Relaxed surfaces of HgGa2Se4 (I-4)

Miller indices refer to the conventional cell with roughly a = 5.7 Å, c = 10.7 Å. A slab's termination, or an adsorbate's site, needn't be the most stable one. Unless it was free, the lattice is the bulk crystal's, which may come from another functional.

A (100) slab (8 Ga, 4 Hg and 16 Se atoms), relaxed in r2SCAN+rVV10:
28
Lattice="5.6814 0 0 0 10.712 0 0 0 25.8389" pbc="T T F"
Se 3.838 1.109 6.833
Se 1.423 4.073 7.093
Ga 2.853 2.619 8.319
Hg 5.509 0.677 8.604
Ga 0.343 4.952 8.917
Se 1.357 6.887 9.823
Se 4.309 3.794 9.97
Se 4.199 9.239 10.025
Se 1.575 1.558 10.193
Ga 2.863 10.629 11.423
Hg 2.833 5.408 11.518
Ga 5.661 8.043 11.477
Se 4.191 1.484 12.737
Se 1.594 9.192 12.871
Se 1.246 3.837 12.967
Se 4.331 6.84 13.102
Hg 0.008 0.052 14.321
Ga 2.861 2.687 14.361
Ga 5.659 5.273 14.416
Se 1.266 6.914 15.646
Se 4.323 3.883 15.814
Se 4.214 9.15 15.869
Se 1.484 1.531 16.016
Ga 2.497 10.308 16.922
Hg 3.013 6.033 17.235
Ga 5.669 7.975 17.52
Se 1.418 9.429 18.746
Se 4.684 6.465 19.006

A (100) slab (12 Ga, 6 Hg and 24 Se atoms), relaxed in r2SCAN+rVV10 with the first 18 atoms held:
42
Lattice="5.6814 0 0 0 10.712 0 0 0 31.5203" pbc="T T F"
Se 4.227 1.509 12.751
Se 1.588 9.203 12.886
Se 1.252 3.847 12.953
Se 4.295 6.865 13.087
Hg 0 0 14.34
Ga 2.841 2.678 14.34
Ga 0 5.356 14.34
Se 1.386 6.865 15.592
Se 4.429 3.847 15.726
Se 4.093 9.203 15.794
Se 1.454 1.509 15.928
Ga 2.841 0 17.181
Hg 2.841 5.356 17.181
Ga 0 8.034 17.181
Se 4.227 1.509 18.433
Se 1.252 3.847 18.635
Se 1.588 9.203 18.567
Se 4.295 6.865 18.769
Se 3.841 1.104 6.842
Se 1.442 4.093 7.09
Ga 2.856 2.624 8.317
Hg 5.519 0.688 8.613
Ga 0.347 4.975 8.903
Se 1.344 6.911 9.819
Se 4.324 3.801 9.961
Se 4.189 9.265 10.035
Se 1.583 1.572 10.199
Hg 2.836 5.403 11.477
Ga 5.655 8.074 11.479
Ga 2.876 10.661 11.456
Hg 0.005 0.047 20.043
Ga 2.867 2.718 20.041
Ga 5.646 5.305 20.064
Se 1.258 6.928 21.322
Se 4.333 3.909 21.485
Se 4.198 9.157 21.56
Se 1.497 1.555 21.701
Ga 2.493 10.331 22.617
Hg 3.003 6.044 22.907
Ga 5.666 7.98 23.203
Se 1.399 9.449 24.43
Se 4.682 6.46 24.678
